Relaxed structures: amorphous SiO2/HfO2 with an oxide layer of 75% Ta and 25% Rb

Each slab has the added oxide between SiO2 below and HfO2 above. Learned potentials melted, quenched and relaxed it. DFT then relaxed only its middle, for up to 12 steps.

A slab (Hf24O112Rb2Si24Ta6), relaxed in r2SCAN:
168
Lattice="10.5 0 0 0 10.5 0 0 0 30" pbc="T T F"
O 3.696 0.195 5.403
O 1.957 2.213 5.44
O 0.95 10.071 5.489
O 6.264 9.827 5.603
O 7.103 7.134 5.776
O 8.821 9.131 5.786
Si 2.177 0.62 5.863
O 6.562 4.452 5.871
O 9.173 5.46 5.866
O 1.336 4.87 5.957
O 0.394 7.495 6.117
O 3.919 3.954 6.215
Si 7.304 8.705 6.231
Si 5.102 0.3 6.259
Si 2.313 3.588 6.307
Si 7.601 5.665 6.313
Si 10.387 9.056 6.274
O 5.554 1.892 6.379
Si 0.138 5.901 6.467
Si 5.445 3.518 6.673
O 2.238 0.575 7.471
O 4.855 10.169 7.743
O 6.982 8.707 7.844
O 10.259 9.547 7.816
O 2.057 3.175 7.854
O 7.612 5.646 7.935
O 0.058 5.784 8.082
O 5.776 3.847 8.263
Si 1.889 1.726 8.539
O 4.657 7.613 8.648
Si 5.565 8.991 8.609
O 0.335 1.472 8.935
Si 6.919 4.729 9.067
Si 10.296 10.442 9.145
O 2.019 7.156 9.217
Si 0.71 6.211 9.49
O 8.057 3.695 9.649
O 2.951 1.61 9.739
Si 3.57 7.071 9.773
O 8.864 10.362 9.86
O 3.74 5.456 10.06
O 5.684 9.646 10.08
O 6.46 1.761 10.213
O 0.919 9.844 10.205
O 10.019 6.979 10.272
O 1.212 4.932 10.413
O 6.372 5.536 10.357
Si 7.685 2.649 10.84
Si 5.892 0.461 10.98
Si 2.681 4.881 11.151
O 3.68 7.818 11.202
Si 3.145 1.78 11.319
O 8.796 1.705 11.494
Si 8.672 10.378 11.513
O 4.524 0.99 11.749
O 3.073 3.374 11.678
Si 9.233 7.277 11.652
O 8.479 8.671 11.671
Si 1.111 10.127 11.791
Si 6.896 5.232 11.869
O 7.05 0.072 12.065
O 1.912 1.05 12.089
O 7.137 3.635 12.054
O 8.249 6.055 12.067
O 2.642 5.9 12.418
O 10.12 10.371 12.404
O 1.966 8.975 12.497
Si 2.874 7.571 12.706
O 10.345 7.167 12.814
O 5.843 5.663 13.024
Rb 10.293 2.554 13.625
O 4.296 7.732 13.685
O 1.991 7.335 14.255
Si 0.406 7.432 14.265
Rb 5.776 0.001 14.4
Ta 5.011 6.279 14.603
O 10.258 8.769 14.941
O 3.912 4.811 14.998
O 10.289 6.196 15.256
O 6.772 5.542 15.501
O 9.533 0.883 15.955
O 4.017 2.191 16.002
O 1.687 10.391 16.233
O 4.996 7.173 16.363
Ta 10.307 9.898 16.459
Ta 3.403 3.92 16.605
O 1.926 5.22 16.655
O 4.661 9.884 16.881
Hf 3.193 0.698 17.042
Ta 0.316 6.106 17.024
O 1.883 2.705 17.137
Ta 7.105 5.158 17.234
O 1.086 7.765 17.25
O 8.232 3.591 17.352
O 5.266 4.098 17.39
O 8.727 9.036 17.357
O 8.701 6.218 17.552
Hf 4.795 8.265 18.009
O 0.2 4.722 18.544
O 6.471 6.683 18.59
O 0.41 10.001 18.57
O 3.264 4.209 18.753
O 3.383 1.699 18.929
O 3.256 7.049 18.879
Hf 8.237 8.008 18.856
O 6.794 1.714 18.973
O 10.119 2.005 18.962
Hf 1.434 3.105 19.047
O 3.26 9.583 18.967
Ta 8.424 2.896 19.144
Hf 1.565 8.304 19.221
Hf 5.04 3.04 19.256
O 6.813 4.2 19.269
O 10.2 7.316 19.283
O 6.275 9.174 19.258
O 8.62 9.605 20.23
Hf 10.274 0.313 20.299
Hf 6.865 0.233 20.387
Hf 3.218 5.641 20.378
Hf 10.31 5.64 20.421
Hf 3.064 0.391 20.477
O 8.937 4.14 20.453
Hf 6.525 5.747 20.521
O 4.853 4.317 20.745
O 1.527 4.43 20.654
O 1.5 1.698 20.762
O 8.29 6.759 20.837
O 1.423 9.644 20.83
O 5.001 1.325 20.856
O 8.461 1.562 20.865
O 1.579 6.931 20.89
O 4.941 6.884 20.947
O 3.216 0.438 22.556
O 6.721 0.439 22.556
O 10.219 0.438 22.557
O 3.223 5.689 22.556
O 6.725 5.689 22.553
O 10.221 5.688 22.555
O 6.722 8.216 22.748
O 3.224 2.966 22.756
O 6.726 2.967 22.753
O 10.224 2.966 22.755
O 3.223 8.217 22.751
O 10.223 8.216 22.751
Hf 1.472 1.854 23.042
Hf 4.976 1.856 23.041
Hf 8.473 1.854 23.043
Hf 1.473 7.105 23.038
Hf 4.972 7.105 23.036
Hf 8.473 7.104 23.035
Hf 3.224 4.44 24.143
Hf 6.726 4.444 24.141
Hf 10.223 4.44 24.143
Hf 3.222 9.692 24.141
Hf 6.721 9.689 24.14
Hf 10.221 9.691 24.141
O 1.47 0.486 24.515
O 4.97 0.487 24.513
O 8.471 0.487 24.517
O 1.474 5.735 24.511
O 4.976 5.737 24.51
O 8.473 5.739 24.514
O 1.473 3.294 24.57
O 4.977 3.296 24.567
O 8.474 3.297 24.567
O 1.472 8.545 24.563
O 4.973 8.545 24.564
O 8.47 8.546 24.56

A slab (Hf24O112Rb2Si24Ta6), relaxed in r2SCAN:
168
Lattice="10.5 0 0 0 10.5 0 0 0 30" pbc="T T F"
O 8.274 3.358 5.394
O 6.327 1.685 5.475
O 5.627 4.313 5.709
O 10.084 5.055 5.803
O 4.597 10.316 5.835
O 1.891 0.118 5.934
Si 6.782 3.162 5.965
O 0.167 2.249 6.108
Si 9.652 3.538 6.25
O 9.786 10.264 6.235
O 1.067 7.062 6.256
O 9.02 7.674 6.275
O 7.184 9.766 6.337
Si 5.993 0.391 6.403
O 3.271 8.268 6.475
Si 0.534 0.724 6.637
O 3.303 5.57 6.55
Si 10.114 6.482 6.613
Si 3.222 9.884 6.555
Si 8.67 9.215 6.766
Si 4.653 4.762 6.975
Si 2.508 6.942 6.967
O 6.888 3.154 7.594
O 4.352 3.371 7.811
O 9.363 3.619 7.833
O 5.704 0.952 7.927
O 5.41 5.811 7.941
O 3.261 10.345 8.107
O 9.987 6.098 8.205
O 0.81 0.624 8.267
Si 5.638 2.513 8.4
O 8.748 9.251 8.387
O 2.224 7.022 8.56
Si 9.175 4.836 8.871
O 6.569 7.898 8.885
O 7.698 5.417 9.136
Si 6.348 6.304 9.14
Si 2.168 0.381 9.157
Si 7.699 8.894 9.604
Si 2.037 7.894 9.928
O 1.821 9.49 9.941
O 5.613 2.76 9.965
O 2.634 1.547 10.101
O 9.784 4.114 10.193
O 6.789 10.019 10.393
O 5.755 6.112 10.626
O 0.728 7.316 10.72
O 8.7 8.372 10.794
O 3.324 7.618 10.909
O 1.758 4.973 10.979
Si 0.419 4.07 11.328
Si 5.374 2.734 11.557
Si 2.434 1.868 11.687
O 0.994 2.641 11.762
Si 1.043 6.198 11.835
Si 6.838 0.02 11.963
O 3.826 2.629 12.009
O 6.367 1.569 12.053
Si 5.841 5.682 12.179
Si 9.208 8.985 12.237
O 5.921 4.07 12.26
O 10.367 5.228 12.407
O 8.424 10.415 12.38
Si 3.426 7.384 12.51
O 2.266 0.589 12.61
O 0.282 9.316 12.559
O 4.502 6.28 12.879
O 7.051 6.22 13.05
O 1.947 6.845 13.004
O 6.012 9.778 13.112
O 3.47 8.784 13.337
O 8.89 7.909 13.36
Ta 1.748 9.549 13.721
O 10.363 3.17 14.232
Rb 7.74 2.639 14.299
Ta 7.667 7.137 14.65
O 4.869 1.425 14.961
O 2.585 2.953 15.03
O 1.904 0.398 15.105
Hf 5.546 10.022 15.105
Ta 0.812 2.107 15.246
O 6.174 8.001 15.167
O 1.439 8.488 15.302
O 9.784 0.637 15.359
Si 4.06 2.635 15.674
O 7.66 5.57 15.7
O 5.074 3.919 15.793
O 8.861 8.249 15.881
O 7.181 10.458 16.195
O 4.066 9.499 16.295
Rb 0.328 5.79 16.462
Ta 8.97 9.972 16.617
Hf 2.202 9.592 16.814
O 0.476 2.631 17.012
Hf 6.5 4.52 17.013
O 3.679 2.23 17.221
O 7.609 2.953 17.215
O 0.318 10.259 17.532
O 8.882 0.735 18.351
O 8.413 5.582 18.4
O 2.589 5.683 18.439
O 5.664 5.954 18.4
O 2.295 0.575 18.521
O 2.399 8.436 18.485
O 8.648 8.684 18.454
Ta 0.325 1.567 18.623
O 5.559 3.393 18.688
O 5.512 0.888 18.797
O 5.601 8.437 18.805
Hf 7.298 1.994 18.956
Hf 3.909 7.12 18.998
Hf 7.312 7.23 19.02
Ta 3.798 1.886 19.076
O 1.809 2.805 19.368
O 9.535 2.846 19.427
Hf 2.191 4.672 20.083
Hf 8.976 4.666 20.118
Hf 9.093 9.741 20.145
Hf 2.016 9.63 20.173
Hf 5.605 9.875 20.222
O 0.328 0.512 20.28
Hf 5.62 4.651 20.272
O 0.334 5.223 20.342
O 7.395 0.432 20.403
O 3.763 0.456 20.463
O 3.932 3.196 20.592
O 7.278 3.251 20.608
O 3.956 5.81 20.555
O 7.247 5.859 20.59
O 0.32 8.522 20.647
O 3.76 8.417 20.652
O 7.405 8.436 20.688
O 2.083 4.309 22.313
O 5.584 4.313 22.315
O 9.075 4.313 22.315
O 2.083 9.557 22.308
O 5.584 9.561 22.31
O 9.074 9.562 22.31
O 2.086 1.782 22.504
O 5.588 1.784 22.51
O 9.085 1.786 22.508
O 2.085 7.031 22.506
O 5.585 7.034 22.51
O 9.084 7.035 22.508
Hf 0.336 2.897 22.796
Hf 3.836 2.898 22.795
Hf 7.335 2.902 22.799
Hf 0.336 8.146 22.792
Hf 3.837 8.147 22.793
Hf 7.335 8.151 22.796
Hf 2.086 0.31 23.891
Hf 5.586 0.311 23.895
Hf 9.085 0.312 23.894
Hf 2.086 5.561 23.896
Hf 5.586 5.562 23.9
Hf 9.084 5.563 23.899
O 0.337 1.458 24.321
O 3.835 1.457 24.322
O 7.337 1.459 24.322
O 0.334 4.267 24.267
O 3.835 4.267 24.269
O 7.333 4.269 24.277
O 0.336 6.709 24.322
O 3.835 6.709 24.323
O 7.337 6.71 24.324
O 0.333 9.517 24.261
O 3.835 9.516 24.264
O 7.334 9.518 24.271

A slab (Hf24O112Rb2Si24Ta6), relaxed in r2SCAN:
168
Lattice="10.5 0 0 0 10.5 0 0 0 30" pbc="T T F"
O 10.432 10.447 5.302
O 2.629 0.649 5.403
O 0.204 5.222 5.4
O 7.85 9.579 5.425
O 2.8 4.302 5.52
O 0.784 2.546 5.58
O 5.471 4.987 5.632
O 8.093 5.905 5.591
O 6.049 7.687 5.784
O 9.876 7.841 5.753
O 5.212 10.276 5.799
Si 1.084 0.961 5.883
Si 1.238 4.073 5.981
Si 9.383 9.387 5.995
O 4.524 2.376 6.115
Si 6.55 6.152 6.098
Si 9.622 6.257 6.101
Si 4.257 4.004 6.215
Si 6.425 9.243 6.183
Si 4.026 0.804 6.271
O 1.032 0.646 7.471
O 1.184 4.244 7.593
O 9.28 9.691 7.6
O 6.723 6.075 7.693
O 9.85 6.064 7.719
O 3.598 0.367 7.805
O 4.113 4.438 7.772
O 6.734 9.429 7.785
Si 8.024 10.09 8.549
Si 2.177 0.593 8.593
O 7.815 1.216 8.639
Si 0.467 5.274 8.613
O 5.628 2.714 8.919
Si 4.608 3.938 9.203
O 1.299 6.503 9.325
Si 6.642 6.072 9.358
O 1.985 9.723 9.387
O 1.899 1.841 9.53
Si 6.643 1.752 9.753
O 0.51 4.137 9.786
O 5.55 5.006 9.886
O 8.417 9.603 10.033
O 6.062 7.392 10.085
O 3.308 3.782 10.171
O 7.973 5.677 10.216
Si 1.775 3.23 10.286
O 5.555 0.775 10.544
O 3.554 6.615 10.756
Si 1.954 6.829 10.792
O 7.566 2.406 10.913
O 4.442 8.996 10.953
Si 1.726 9.825 10.968
O 0.277 0.034 11.196
Si 4.881 7.48 11.229
O 1.676 8.291 11.441
Si 9.269 9.928 11.377
Si 4.513 10.47 11.527
O 2.88 0.333 11.568
O 9.481 4.306 11.715
Si 8.135 5.208 11.806
O 1.303 5.798 11.848
O 1.398 3.192 11.873
O 9.479 8.576 12.168
O 8.468 0.447 12.312
Si 0.446 4.499 12.304
Si 7.827 1.917 12.465
O 6.906 4.491 12.543
O 8.604 6.349 12.848
O 5.185 7.138 12.771
Rb 3.872 4.635 13.046
O 4.873 10.465 13.079
O 6.354 1.915 13.178
Si 8.767 7.838 13.408
O 8.645 2.7 13.623
O 7.368 8.457 13.831
O 0.443 4.571 13.89
Rb 0.956 1.454 14.101
Hf 6.959 3.637 14.476
Ta 5.532 0.806 14.7
O 9.775 7.906 14.674
Hf 5.93 7.439 14.771
O 5.137 2.825 15.069
O 6.451 5.479 15.105
O 1.707 9.43 15.391
O 5.408 9.434 15.383
O 2.401 3.853 15.469
O 7.149 1.088 15.575
O 3.798 0.819 15.692
Ta 0.672 4.88 15.739
O 4.06 7.266 15.849
O 9.652 0.045 16.045
O 9.392 5.524 15.964
O 1.483 6.572 16.008
Ta 0.02 8.926 16.072
Hf 3.524 9.258 16.132
O 10.448 3.036 16.411
O 7.728 3.618 16.361
O 7.051 7.383 16.507
Hf 3.729 2.849 16.565
Hf 8.659 1.816 16.784
Ta 7.746 5.725 16.974
Hf 2.986 6.345 17.433
O 4.115 4.659 17.579
O 2.186 2.007 17.738
O 1.445 4.808 17.779
O 0.085 8.323 17.791
O 3.102 8.552 17.91
O 4.766 1.937 18.06
Ta 0.571 3.171 18.335
O 8.851 6.57 18.261
O 10.092 1.41 18.373
O 7.606 1.585 18.451
O 9.441 4.037 18.643
O 6.697 5.157 18.602
O 3.837 6.577 19.359
Hf 2.886 1.38 19.522
Hf 5.9 1.576 19.636
Hf 4.848 4.692 19.571
Ta 9.789 7.574 19.599
O 4.414 10.457 19.643
O 9.354 9.351 19.834
Hf 3.492 8.678 19.927
Hf 9.02 0.864 19.986
O 1.003 6.892 20.008
O 1.274 2.72 20.077
Hf 8.174 4.415 20.101
O 1.944 10.066 20.121
O 3.872 3 20.172
O 7.104 0.078 20.302
O 6.367 3.424 20.275
O 8.408 6.496 20.708
O 8.755 2.63 20.856
O 5.039 8.458 21.439
O 5.143 5.324 21.58
O 10.443 0.956 21.724
O 0.043 4.813 21.77
O 0.042 8.289 21.842
O 2.501 8.341 21.821
O 5.313 1.375 21.878
O 2.579 4.879 21.881
O 2.518 1.223 21.967
Hf 1.678 3.087 22.108
Hf 1.472 6.541 22.127
Hf 6.505 10.036 22.114
O 7.773 4.58 22.17
Hf 1.39 10.037 22.191
Hf 6.714 6.406 22.298
O 7.749 8.431 22.341
O 7.824 0.947 22.766
Hf 3.988 8.314 23.235
Hf 6.625 2.884 23.256
Hf 9.352 4.765 23.354
Hf 4.108 5.015 23.39
Hf 9.41 8.107 23.392
Hf 4.04 1.128 23.488
Hf 9.585 1.428 23.487
O 0.349 3.091 23.634
O 3.264 3.092 23.559
O 0.158 6.517 23.696
O 2.845 6.632 23.725
O 5.337 6.844 23.672
O 5.283 9.851 23.684
O 8.218 6.457 23.815
O 2.734 9.974 23.797
O 10.257 10.002 23.84
O 8.436 3.037 24.196
O 5.796 4.37 24.176
O 5.566 1.818 24.496

A slab (Hf24O112Rb2Si24Ta6), relaxed in r2SCAN:
168
Lattice="10.5 0 0 0 10.5 0 0 0 30" pbc="T T F"
O 8.019 7.15 5.318
O 6.321 9.27 5.423
O 5.318 6.712 5.57
O 4.869 4.063 5.711
O 8.17 0.663 5.773
O 5.598 1.404 5.945
Si 6.573 7.713 5.896
O 0.346 6.641 5.965
O 3.066 2.214 6.123
Si 6.651 0.181 6.21
O 2.818 5.676 6.217
Si 4.449 5.534 6.311
O 0.367 1.914 6.361
Si 4.62 2.615 6.443
Si 9.285 6.987 6.357
O 8.524 3.012 6.543
Si 9.27 1.555 6.638
O 1.88 10.378 6.689
Si 1.857 1.486 6.92
Si 1.638 6.504 6.967
O 9.398 8.479 7.009
O 8.886 5.684 7.239
O 2.342 7.92 7.287
O 6.735 7.722 7.516
Si 8.494 4.187 7.655
O 6.513 10.289 7.808
O 4.791 5.529 7.906
Si 1.972 9.331 7.922
O 9.37 0.597 7.962
O 4.869 2.918 8.045
Si 9.541 9.507 8.265
O 7.057 4.287 8.355
O 1.124 5.967 8.434
O 2.27 1.735 8.508
Si 6.81 8.898 8.626
O 9.59 3.572 8.683
Si 5.484 4.293 8.7
O 0.569 9.319 8.758
O 3.149 9.835 8.914
O 8.328 9.026 9.256
O 5.65 8.769 9.715
Si 2.739 0.684 9.753
Si 1.542 6.055 10.009
Si 9.917 3.796 10.252
O 5.283 4.562 10.272
O 1.218 7.557 10.497
O 3.942 1.202 10.632
O 0.623 4.846 10.598
O 3.025 5.733 10.615
O 1.628 10.435 10.785
O 10.324 2.341 10.858
O 8.665 4.377 11.114
Si 4.536 5.615 11.241
Si 4.971 8.597 11.179
Si 1.767 8.881 11.314
O 5.311 7.019 11.436
O 3.356 8.618 11.454
O 6.303 2.134 11.726
O 5.558 9.78 12.104
O 9.116 0.267 12.238
Ta 5.016 1.169 12.344
Si 9.961 1.663 12.285
O 0.796 8.736 12.638
Si 8.478 4.188 12.715
O 4.497 5.05 12.777
O 3.302 2.099 13.012
O 0.803 1.252 13.058
O 9.124 2.755 13.131
O 6.976 4.347 13.172
Rb 1.837 4.448 13.183
Ta 9.674 9.384 13.4
O 9.372 5.277 13.563
O 8.225 8.253 13.718
Si 2.208 1.297 13.874
Si 5.711 5.003 13.902
O 2.797 10.272 14.097
O 5.475 1.372 14.287
O 6.13 6.465 14.442
O 5.098 9.084 14.748
O 10.064 10.03 15.014
O 5.21 4.036 15.102
Ta 6.73 8.26 15.109
O 1.864 2.024 15.26
Si 3.733 9.758 15.334
Ta 9.697 5.366 15.454
O 0.954 5.456 15.579
Ta 5.111 2.255 15.948
O 7.607 9.715 15.896
O 2.982 8.617 16.208
O 3.967 0.537 16.312
O 9.164 3.811 16.298
O 9.055 6.9 16.351
Rb 3.469 5.611 16.701
O 6.314 7.596 16.835
Hf 9.252 10.205 17.015
O 10.375 1.38 17.11
O 6.553 2.217 17.094
O 3.72 2.916 17.064
Hf 2.047 1.774 17.243
O 0.267 8.899 17.425
Hf 2.298 8.706 18.049
Hf 9.766 3.123 18.093
Hf 9.701 7.242 18.251
O 1.212 3.136 18.384
O 8.345 8.833 18.408
O 1.968 0.13 18.565
O 9.791 5.151 18.617
O 1.397 6.917 18.575
O 8.405 0.754 18.748
Ta 6.223 7.622 18.714
O 4.487 8.637 18.769
O 5.093 0.699 18.917
O 5.189 6.083 18.913
O 7.874 6.57 19.122
Hf 6.619 1.903 19.16
O 8.298 3.27 19.588
O 5.396 3.282 19.882
O 10.32 8.653 20.21
O 2.456 8.636 20.286
O 6.577 8.734 20.302
Hf 8.47 9.884 20.31
Hf 8.49 5.092 20.366
Hf 4.837 10.005 20.367
Hf 4.89 4.967 20.552
Hf 1.417 6.933 20.566
Hf 1.339 10.324 20.558
O 6.733 0.68 20.922
O 3.15 0.595 21.04
O 10.059 0.652 20.975
O 3.081 5.914 20.98
O 10.154 6.041 21.038
O 6.65 5.682 21.09
O 1.387 4.652 22.658
O 4.882 4.653 22.66
O 8.391 4.656 22.66
O 1.382 9.903 22.652
O 4.892 9.904 22.654
O 8.386 9.905 22.653
O 1.39 1.931 22.841
O 4.885 1.932 22.846
O 8.388 1.931 22.846
O 4.887 7.179 22.848
O 8.385 7.18 22.849
O 1.388 7.177 22.851
Hf 3.137 0.814 23.132
Hf 6.636 0.814 23.134
Hf 10.138 0.812 23.133
Hf 3.136 6.06 23.143
Hf 6.635 6.064 23.14
Hf 10.136 6.061 23.143
Hf 1.389 3.396 24.239
Hf 4.886 3.396 24.241
Hf 8.39 3.397 24.239
Hf 1.387 8.647 24.237
Hf 4.888 8.648 24.237
Hf 8.386 8.651 24.238
O 3.132 4.687 24.616
O 6.637 4.69 24.611
O 10.141 4.689 24.617
O 3.134 9.938 24.6
O 6.639 9.943 24.609
O 10.136 9.941 24.608
O 3.136 2.244 24.666
O 6.636 2.25 24.662
O 10.14 2.247 24.659
O 3.139 7.497 24.669
O 6.635 7.5 24.666
O 10.135 7.499 24.666

A slab (Hf24O112Rb2Si24Ta6), relaxed in r2SCAN:
168
Lattice="10.5 0 0 0 10.5 0 0 0 30" pbc="T T F"
O 5.676 0.878 5.34
O 5.989 3.707 5.472
O 4.788 8.552 5.556
O 7.83 5.786 5.747
O 5.156 6.067 6.102
Si 5.959 2.256 6.222
Si 6.423 5.077 6.248
O -0.001 6.681 6.195
O 2.629 6.923 6.234
Si 5.198 10.013 6.159
Si 4.192 7.309 6.462
O 2.158 2.069 6.616
O 1.403 4.589 6.611
Si 8.938 6.659 6.602
O 8.448 8.192 6.595
O 8.978 0.225 6.83
O 7.445 2.252 6.845
O 3.774 10.405 6.828
Si 1.363 6.176 6.935
O 10.113 2.678 7.138
O 6.44 9.789 7.18
O 4.737 2.256 7.322
Si 1.163 3.161 7.298
Si 3.377 1.341 7.412
Si 8.837 1.728 7.443
Si 8.029 9.513 7.388
O 6.666 4.734 7.842
O 8.926 6.031 8.113
O 4.245 7.67 8.059
O 1.363 6.406 8.562
O 6.693 7.176 8.683
Si 7.486 5.762 8.796
O 2.813 1.052 8.909
O 1.645 3.34 8.854
O 8.263 9.516 8.998
O 8.643 1.626 9.05
Si 5.213 7.354 9.3
Si 1.462 4.92 9.528
Si 8.128 0.381 9.942
O 4.943 5.974 10.067
O 6.54 0.424 10.234
O 7.902 5.142 10.238
O 0.077 5.157 10.285
O 4.93 8.494 10.384
Si 2.634 0.895 10.51
O 2.696 4.946 10.538
Rb 0.175 8.302 10.653
O 1.154 1.443 10.957
O 4.072 1.485 11.009
O 2.718 9.811 10.982
Si 9.235 4.715 11.106
O 9.189 0.447 11.186
O 9.414 3.114 11.209
Si 4.182 5.077 11.179
Si 5.523 0.856 11.432
O 5.134 3.804 11.358
Si 4.035 9.053 11.621
Si 10.168 1.73 11.673
O 6.429 1.832 12.291
O 5.079 10.073 12.327
O 9.239 5.694 12.416
O 4.034 5.566 12.693
O 3.539 8 12.691
Si 5.771 3.24 12.756
O 0.602 7.461 13.234
O 10.243 1.852 13.256
O 6.928 4.112 13.396
O 0.864 4.653 13.374
Si 10.437 5.97 13.511
O 2.137 1.944 13.709
Si 3.929 6.793 13.738
O 4.645 2.822 13.834
Ta 0.63 3.072 14.532
O 5.287 7.026 14.544
Si 3.334 2.474 14.666
O 2.691 6.571 14.767
O 9.372 3.746 14.9
O 2.521 9.351 14.96
O 10.265 6.317 15.12
Ta 1.205 7.958 15.108
O 2.564 3.794 15.231
O 7.03 1.813 15.295
Ta 7.362 3.537 15.255
Rb 5.667 10.015 15.352
O 7.891 5.695 15.696
O 3.443 1.302 15.82
O 0.644 1.728 15.996
O 5.79 4.392 15.95
O 0.28 9.374 15.99
Ta 1.792 0.271 16.149
Ta 6.045 6.34 16.293
O 7.031 7.986 16.479
O 0.628 4.371 16.743
Hf 2.609 5.343 16.78
Ta 9.416 5.283 16.777
O 1.514 7.251 16.878
O 4.276 6.315 17.005
O 8.247 3.639 17.105
O 2.941 3.554 17.79
O 9.514 6.965 17.77
O 1.86 10.364 17.954
O 6.627 6.215 18.196
Hf 7.684 8.077 18.375
Hf 0.653 8.385 18.454
O 6.239 9.351 18.612
O 9.399 9.442 18.649
O 9.612 4.668 18.754
O 2.085 5.555 18.808
O 6.054 3.744 18.935
Hf 1.022 3.53 19
Hf 8.046 3.163 19.054
Hf 4.18 2.999 19.194
O 4.543 1.081 19.278
O 9.953 2.122 19.263
O 2.47 8.453 19.402
O 7.523 1.384 19.727
O 2.246 2.125 19.826
Hf 2.673 0.058 20.034
Hf 6.05 5.584 20.109
Hf 9.389 0.322 20.164
O 4.556 6.833 20.213
O 7.798 6.935 20.19
O 0.441 7.261 20.151
Hf 6.045 10.47 20.156
Hf 2.636 6.652 20.349
Hf 9.511 5.917 20.354
O 0.744 10.042 20.585
O 4.298 4.279 20.716
O 7.885 4.366 20.699
O 0.681 4.452 20.739
O 4.285 9.647 20.817
O 7.849 9.621 20.786
O 2.545 0.369 22.354
O 6.044 0.373 22.354
O 9.537 0.374 22.355
O 2.546 5.619 22.353
O 6.043 5.622 22.352
O 9.537 5.623 22.353
O 2.549 3.093 22.545
O 2.55 8.344 22.546
O 6.049 3.096 22.55
O 9.549 3.097 22.55
O 6.05 8.346 22.551
O 9.548 8.348 22.55
Hf 0.799 4.21 22.837
Hf 4.299 4.211 22.837
Hf 7.798 4.213 22.84
Hf 0.8 9.46 22.838
Hf 4.3 9.46 22.838
Hf 7.798 9.463 22.842
Hf 2.549 1.624 23.937
Hf 6.049 1.625 23.94
Hf 9.548 1.627 23.939
Hf 2.55 6.873 23.936
Hf 6.049 6.873 23.939
Hf 9.548 6.876 23.938
O 0.796 0.331 24.307
O 4.3 0.331 24.31
O 7.794 0.334 24.314
O 0.796 5.581 24.305
O 4.299 5.58 24.309
O 7.794 5.583 24.312
O 0.802 2.772 24.363
O 4.297 2.772 24.364
O 7.8 2.775 24.366
O 0.801 8.021 24.363
O 4.298 8.022 24.364
O 7.8 8.025 24.366
